Relaxed structures from a DFT study of gaseous WO2H2; name: dihydridodioxotungsten

They can include metastable forms and fragments. An ion may have rearranged or come apart. Learned potentials proposed many of the starting structures.

The neutral form of W(O)2H2 (2 H, 2 O and 1 W atoms, singlet), relaxed in ωB97X-D3(BJ):
5
pbc="F F F"
W -0.033 -0.013 0.01
O 1.196 -0.936 -0.687
O 0.492 1.584 0.158
H -0.288 -0.62 1.612
H -1.367 -0.015 -1.093

The cation of W(O)2H2 (2 H, 2 O and 1 W atoms, charge +1, doublet), relaxed in ωB97X-D3(BJ):
5
pbc="F F F"
W -0.087 0.016 0.037
O 0.948 -1.114 -0.582
O 0.868 1.556 -0.039
H -0.341 -0.487 1.641
H -1.388 0.03 -1.058

The anion of W(O)2H2 (2 H, 2 O and 1 W atoms, charge -1, doublet), relaxed in ωB97X-D3(BJ):
5
pbc="F F F"
W 0.138 0.063 -0.033
O 1.419 -0.944 -0.649
O 0.382 1.768 0.222
H -0.59 -0.671 1.387
H -1.349 -0.216 -0.927
